Relaxed crystal structures

Sc2Al4O9 (P-3c1), relaxed in r2SCAN:
{"group": "P-3c1", "cell": {"a": 4.967, "c": 13.438}, "sites": [["Al", "4d", "1/3", "2/3", 0.0184], ["Sc", "4d", "1/3", "2/3", 0.3126], ["Al", "4c", 0, 0, 0.1442], ["O", "6f", 0.2801, 0, 0.25], ["O", "12g", 0.0151, 0.3492, 0.9209]]}

Mg2Al2Si2O9 (P-3c1), relaxed in r2SCAN:
{"group": "P-3c1", "cell": {"a": 4.797, "c": 12.861}, "sites": [["Al", "4d", "1/3", "2/3", 0.023], ["Si", "4d", "1/3", "2/3", 0.3199], ["Mg", "4c", 0, 0, 0.1466], ["O", "6f", 0.3469, 0, 0.25], ["O", "12g", 0.0382, 0.3871, 0.915]]}

Al4O3(BO3)2 (P-3c1), relaxed in r2SCAN:
{"group": "P-3c1", "cell": {"a": 4.638, "c": 14.39}, "sites": [["B", "4d", "1/3", "2/3", 0.0997], ["Al", "4d", "1/3", "2/3", 0.3187], ["Al", "4c", 0, 0, 0.1596], ["O", "6f", 0.3099, 0, 0.25], ["O", "12g", 0.3442, 0.372, 0.1032]]}

Li2Mg2W2O9 (P-3c1), relaxed in r2SCAN:
{"group": "P-3c1", "cell": {"a": 5.104, "c": 13.824}, "sites": [["Mg", "4d", "1/3", "2/3", 0.0062], ["Li", "4d", "1/3", "2/3", 0.2805], ["W", "4c", 0, 0, 0.145], ["O", "6f", 0.2792, 0, 0.25], ["O", "12g", 0.0108, 0.3234, 0.917]]}

Ga2Al4O9 (C2/m), relaxed in r2SCAN:
{"group": "C2/m", "cell": {"a": 11.926, "b": 2.939, "c": 17.076, "beta": 104.16}, "sites": [["Ga", "4i", 0.0931, 0, 0.2648], ["Ga", "4i", 0.0933, 0, 0.6011], ["Al", "4i", 0.0879, 0, 0.9311], ["Al", "4i", 0.3392, 0, 0.2237], ["Al", "4i", 0.3401, 0, 0.5605], ["Al", "4i", 0.3426, 0, 0.8975], ["O", "4i", 0.1578, 0, 0.0343], ["O", "4i", 0.1667, 0, 0.372], ["O", "4i", 0.167, 0, 0.7086], ["O", "4i", 0.4959, 0, 0.086], ["O", "4i", 0.5004, 0, 0.4184], ["O", "4i", 0.5009, 0, 0.7537], ["O", "4i", 0.8255, 0, 0.1415], ["O", "4i", 0.8255, 0, 0.4797], ["O", "4i", 0.8258, 0, 0.816]]}
